Relaxed surfaces of YAuIn2 (Cmcm)

Miller indices refer to the conventional cell with roughly a = 4.5 Å, b = 10.6 Å, c = 7.5 Å. A slab's termination, or an adsorbate's site, needn't be the most stable one. Unless it was free, the lattice is the bulk crystal's, which may come from another functional.

A (010) slab (6 Au, 12 In and 6 Y atoms), relaxed in r2SCAN:
24
Lattice="4.5556 0 0 0 7.3896 0 0 0 30.7152" pbc="T T F"
In 2.278 3.952 8.245
Au 0 5.542 8.151
In 2.278 7.132 8.245
Y 0 1.847 9.062
Y 0 5.542 10.95
In 2.278 0.37 11.246
In 2.278 3.325 11.246
Au 0 1.847 12.197
Au 2.278 5.542 13.12
In 0 4.036 13.957
In 0 7.049 13.957
Y 2.278 1.847 14.491
Y 2.278 5.542 16.224
In 0 0.341 16.758
In 0 3.354 16.758
Au 2.278 1.847 17.596
Au 0 5.542 18.518
In 2.278 4.065 19.469
In 2.278 7.02 19.469
Y 0 1.847 19.765
Y 0 5.542 21.653
In 2.278 0.257 22.47
In 2.278 3.437 22.47
Au 0 1.847 22.564

A (010) slab (6 Au, 12 In and 6 Y atoms), relaxed in r2SCAN:
24
Lattice="4.5556 0 0 0 7.3896 0 0 0 29.9197" pbc="T T F"
Y 0 5.542 7.957
In 2.278 0.359 8.089
In 2.278 3.336 8.089
Au 0 1.847 9.058
Au 2.278 5.542 10.114
In 0 4.009 10.841
In 0 7.076 10.841
Y 2.278 1.847 11.402
Y 2.278 5.542 13.134
In 0 0.371 13.642
In 0 3.324 13.642
Au 2.278 1.847 14.546
Au 0 5.542 15.373
In 2.278 4.066 16.278
In 2.278 7.019 16.278
Y 0 1.847 16.786
Y 0 5.542 18.518
In 2.278 0.314 19.079
In 2.278 3.381 19.079
Au 0 1.847 19.806
Au 2.278 5.542 20.862
In 0 4.054 21.83
In 0 7.03 21.83
Y 2.278 1.847 21.963

A (021) slab (6 Au, 12 In and 6 Y atoms), relaxed in r2SCAN:
24
Lattice="4.5556 0 0 2.2778 9.1755 0 0 0 27.6181" pbc="T T F"
Y 4.556 1.636 7.978
In 4.556 8.668 8.098
In 2.278 4.271 8.374
Au 2.278 7.242 8.822
In 4.556 6.148 9.963
In 2.278 1.706 10.329
Au 4.556 3.389 10.299
Y 2.278 8.797 11.263
Y 2.278 4.757 11.967
In 4.556 7.203 12.837
In 4.556 2.583 12.947
Au 2.278 0.844 13.098
Au 2.278 6.598 14.52
In 4.556 4.859 14.672
In 4.556 0.239 14.781
Y 2.278 2.685 15.651
Y 4.556 7.82 16.355
Au 4.556 4.053 17.319
In 2.278 5.736 17.289
In 4.556 1.294 17.655
Au 2.278 0.2 18.796
In 2.278 3.171 19.244
In 2.278 7.949 19.52
Y 4.556 5.806 19.64

A (112) slab (8 Au, 16 In and 8 Y atoms), relaxed in r2SCAN with the first 16 atoms held:
32
Lattice="5.8967 0 0 -2.3773 11.1908 0 0 0 24.8742" pbc="T T F"
In -0.42 9.072 10.425
Au 3.804 6.758 10.471
Y 3.354 0.75 10.833
In 3.717 3.944 10.956
In 0.42 2.66 11.143
Y 0.783 5.853 11.266
Au -2.045 11.037 11.628
In 2.179 8.722 11.675
Au 2.045 3.602 13.246
In 3.717 5.917 13.199
Y -0.783 8.786 13.608
In 1.958 0.789 13.731
In 2.179 10.695 13.918
Y 4.92 2.698 14.041
In 0.42 5.567 14.449
Au 2.092 7.881 14.403
In 3.569 1.301 7.431
In -0.505 7.361 7.829
Au -0.103 10.158 7.979
Y -0.825 4.114 8.175
In 2.222 5.937 8.188
Y 2.688 9.211 8.529
In 0.425 0.95 8.628
Au 2.049 3.253 8.868
Au 0.329 0.195 16.007
In 1.953 2.498 16.247
Y 3.208 5.428 16.346
In 3.675 8.702 16.686
Y 0.825 10.525 16.699
Au 0.103 4.481 16.895
In 0.505 7.278 17.045
In 4.705 2.147 17.443
